Relaxed structures from a DFT study of CH3 adsorbed on Si-terminated IrSi(011) (axes b < a < c) precovered with 3.2 (Cp) per nm²

They can include metastable forms and reference structures, such as a clean host or a free molecule. Learned potentials proposed many of the starting structures, and made any amorphous part.

A slab (C26H28Ir48Si48), relaxed in rev-vdW-DF2 with the first 48 atoms held:
150
Lattice="13.176 0 0 -5.5698 11.9409 0 0 0 25" pbc="T T F"
Si 6.923 2.416 6
Si -0.296 2.818 6
Si 2.237 5.401 6
Si 8.194 5.803 6
Si -2.449 8.386 6
Si 3.507 8.788 6
Si 6.04 11.371 6
Si -1.179 11.774 6
Ir 0.398 0.6 6.788
Ir 4.62 2.107 6.788
Ir 8.888 3.585 6.788
Ir -0.066 5.092 6.788
Ir 4.201 6.571 6.788
Ir 8.423 8.078 6.788
Ir -0.485 9.556 6.788
Ir 3.737 11.063 6.788
Ir 6.696 0.194 7.05
Ir 10.963 1.672 7.05
Ir 2.009 3.179 7.05
Ir 6.277 4.657 7.05
Ir -2.677 6.164 7.05
Ir 1.59 7.643 7.05
Ir 5.812 9.15 7.05
Ir -3.096 10.628 7.05
Si 2.703 0.961 7.837
Si 8.66 1.364 7.837
Si 11.193 3.947 7.837
Si 3.973 4.349 7.837
Si 6.506 6.932 7.837
Si -0.713 7.334 7.837
Si 1.82 9.917 7.837
Si 7.777 10.319 7.837
Si 12.434 0.724 8.916
Si 5.215 1.126 8.916
Si 7.747 3.709 8.916
Si 0.528 4.111 8.916
Si 3.061 6.694 8.916
Si 9.018 7.096 8.916
Si -1.625 9.68 8.916
Si 4.331 10.082 8.916
Ir 10.131 0.415 9.704
Ir 1.222 1.894 9.704
Ir 5.444 3.401 9.704
Ir 9.712 4.879 9.704
Ir 0.758 6.386 9.704
Ir 5.025 7.864 9.704
Ir -3.929 9.371 9.704
Ir 0.339 10.849 9.704
Ir 7.51 1.52 9.877
Ir -1.378 2.959 9.894
Ir 2.817 4.484 9.886
Ir 7.119 5.947 9.883
Ir -1.861 7.475 9.884
Ir 2.449 8.961 9.934
Ir 6.621 10.449 9.88
Ir -2.258 11.919 9.932
Si 3.488 2.29 10.688
Si 9.502 2.643 10.714
Si -1.19 5.256 10.696
Si 4.826 5.61 10.691
Si 7.312 8.236 10.704
Si 0.118 8.615 10.701
Si 2.596 11.273 10.667
Si -4.548 11.587 10.7
Si 0.076 2.03 11.906
Si 6.05 2.449 11.923
Si 8.607 5.026 11.927
Si 1.347 5.39 11.925
Si 3.913 7.921 11.895
Si -3.326 8.42 11.917
Si -0.786 10.973 11.914
Si 5.136 11.37 11.907
Ir 1.546 7.704 12.423
Ir 6.821 0.197 12.459
Ir 10.907 1.767 12.502
Ir 2.116 3.182 12.515
Ir 6.261 4.782 12.466
Ir -2.539 6.202 12.479
Ir 5.927 9.137 12.471
Ir 4.128 1.233 12.64
Ir 3.228 10.077 12.619
Ir -3.107 10.708 12.599
Ir 8.311 2.799 12.718
Ir -0.58 4.212 12.686
Ir 3.628 5.714 12.69
Ir 7.934 7.205 12.711
Ir -1.033 8.736 12.739
Ir 7.409 11.723 12.655
Si 8.975 0.578 13.534
Si 1.787 0.999 13.526
Si 4.338 3.514 13.586
Si 10.301 3.954 13.596
Si -0.327 6.506 13.61
Si 5.61 6.922 13.598
Si 8.098 9.5 13.554
Si 0.95 9.901 13.553
C 3.294 10.264 14.777
C -3.17 10.754 14.81
H 4.072 9.526 15.006
H -2.17 10.418 15.115
C 2.048 0.24 15.276
H 6.119 1.488 15.325
C -4.325 9.861 15.3
C 1.894 9.908 15.283
C 3.587 11.666 15.288
C 4.84 3.371 15.463
H 5.684 4.086 15.495
C 10.298 4.19 15.534
C -0.024 6.43 15.482
C 5.404 6.905 15.531
H 9.806 6.42 15.581
H 3.144 6.582 15.615
H 4.621 11.82 15.642
H 0.673 5.608 15.715
H 5.751 5.868 15.701
H 1.82 8.877 15.659
H 2.874 0.775 15.761
C 5.319 2.013 15.841
H -1.797 4.221 15.753
H 0.41 7.375 15.841
H -4.002 8.93 15.794
C 9.535 5.414 15.896
H -0.964 6.257 16.027
C 4.013 7.082 16.041
C 0.807 0.098 16.074
C 7.975 10.763 16.1
H 9.886 2.055 16.173
C 9.561 3.091 16.199
C 1.557 10.98 16.245
C 8.067 0.007 16.26
H 7.287 7.934 16.287
C 6.209 7.831 16.369
H 0.298 0.947 16.535
C 3.769 3.667 16.452
H 3.202 4.593 16.49
C 8.445 5.044 16.63
H 7.054 10.427 16.574
C 8.458 3.607 16.815
H 0.638 10.986 16.831
H 8.02 0.906 16.872
C 4.614 1.589 16.929
H 7.69 5.714 17.038
C 4.028 7.982 17.061
C 3.649 2.609 17.3
C 5.39 8.446 17.265
H 4.738 0.638 17.448
H 7.696 3.051 17.362
H 3.166 8.323 17.634
H 5.691 9.161 18.031
H 2.945 2.53 18.129

A slab (C26H28Ir48Si48), relaxed in rev-vdW-DF2 with the first 48 atoms held:
150
Lattice="13.176 0 0 -5.5698 11.9409 0 0 0 25" pbc="T T F"
Si 6.923 2.416 6
Si -0.296 2.818 6
Si 2.237 5.401 6
Si 8.194 5.803 6
Si -2.449 8.386 6
Si 3.507 8.788 6
Si 6.04 11.371 6
Si -1.179 11.774 6
Ir 0.398 0.6 6.788
Ir 4.62 2.107 6.788
Ir 8.888 3.585 6.788
Ir -0.066 5.092 6.788
Ir 4.201 6.571 6.788
Ir 8.423 8.078 6.788
Ir -0.485 9.556 6.788
Ir 3.737 11.063 6.788
Ir 6.696 0.194 7.05
Ir 10.963 1.672 7.05
Ir 2.009 3.179 7.05
Ir 6.277 4.657 7.05
Ir -2.677 6.164 7.05
Ir 1.59 7.643 7.05
Ir 5.812 9.15 7.05
Ir -3.096 10.628 7.05
Si 2.703 0.961 7.837
Si 8.66 1.364 7.837
Si 11.193 3.947 7.837
Si 3.973 4.349 7.837
Si 6.506 6.932 7.837
Si -0.713 7.334 7.837
Si 1.82 9.917 7.837
Si 7.777 10.319 7.837
Si 12.434 0.724 8.916
Si 5.215 1.126 8.916
Si 7.747 3.709 8.916
Si 0.528 4.111 8.916
Si 3.061 6.694 8.916
Si 9.018 7.096 8.916
Si -1.625 9.68 8.916
Si 4.331 10.082 8.916
Ir 10.131 0.415 9.704
Ir 1.222 1.894 9.704
Ir 5.444 3.401 9.704
Ir 9.712 4.879 9.704
Ir 0.758 6.386 9.704
Ir 5.025 7.864 9.704
Ir -3.929 9.371 9.704
Ir 0.339 10.849 9.704
Ir 7.509 1.509 9.886
Ir -1.376 2.963 9.893
Ir 2.82 4.487 9.87
Ir 7.119 5.953 9.93
Ir -1.867 7.47 9.883
Ir 2.428 8.934 9.917
Ir 6.624 10.461 9.89
Ir -2.26 11.914 9.888
Si 3.505 2.27 10.675
Si 9.509 2.636 10.719
Si -1.192 5.256 10.711
Si 4.829 5.617 10.694
Si 7.284 8.266 10.7
Si 0.132 8.609 10.698
Si 2.603 11.253 10.668
Si -4.56 11.596 10.715
Si 0.086 2.042 11.933
Si 6.049 2.444 11.908
Si 8.605 5.006 11.92
Si 1.337 5.443 11.904
Si 3.922 8.005 11.885
Si -3.327 8.433 11.926
Si -0.788 11.004 11.905
Si 5.175 11.42 11.928
Ir 2.106 3.218 12.423
Ir 6.811 0.22 12.498
Ir 10.936 1.8 12.512
Ir -2.563 6.205 12.489
Ir 1.596 7.74 12.549
Ir 5.932 9.188 12.533
Ir -3.122 10.761 12.489
Ir 6.268 4.733 12.574
Ir 3.244 10.198 12.608
Ir 4.111 1.252 12.681
Ir 8.33 2.757 12.723
Ir -0.575 4.245 12.723
Ir 3.633 5.761 12.655
Ir 7.93 7.216 12.655
Ir -1.051 8.765 12.681
Ir 7.444 11.739 12.727
Si 4.29 3.534 13.523
Si 5.61 6.965 13.546
Si 0.926 9.968 13.539
Si 9.04 0.522 13.605
Si 1.817 0.981 13.591
Si 10.292 3.936 13.626
Si -0.356 6.548 13.559
Si 8.143 9.506 13.595
C 1.633 7.781 14.745
C 6.184 4.737 14.776
H 2.641 7.437 15.008
H 7.179 4.393 15.071
C 5.032 3.84 15.278
C 5.866 6.157 15.286
C 0.515 6.868 15.278
C 1.306 9.197 15.276
C 9.363 0.177 15.441
H 2.015 2.555 15.367
H 9.495 5.338 15.377
C 1.767 1.482 15.474
C 10.006 4.362 15.513
H -2.901 8.029 15.455
C 8.522 9.481 15.488
H 4.187 11.094 15.539
H -4.078 10.417 15.606
H 5.35 2.886 15.732
H 0.886 5.909 15.681
H 2.169 9.724 15.715
H -0.475 1.714 15.801
H 6.72 6.657 15.764
H 10.094 0.884 15.854
H -1.044 5.091 15.905
C -3.858 8.294 15.901
H 8.428 0.257 16.019
H 3.809 0.671 16.109
C 0.46 1.275 16.148
H 8.213 3.076 16.122
C 4.21 4.725 16.149
C 4.665 5.996 16.148
C -1.873 4.475 16.235
C -0.263 7.72 16.218
C 0.155 9.002 16.198
C 2.74 0.733 16.316
C 9.226 3.408 16.342
H 6.523 10.174 16.337
C 7.325 9.439 16.368
H 3.33 4.374 16.693
H 4.211 6.824 16.695
H -1.103 7.348 16.806
H -0.305 9.818 16.759
C 8.665 7.653 16.913
C 0.654 0.493 17.247
C 7.431 8.368 17.204
C 2.063 0.151 17.347
C 11.281 3.66 17.326
C 9.989 3.007 17.398
H 9.001 6.752 17.429
H 13.062 0.163 17.945
H -1.076 3.507 18.027
H 6.711 8.076 17.968
H -3.074 11.459 18.122
H 9.688 2.297 18.168
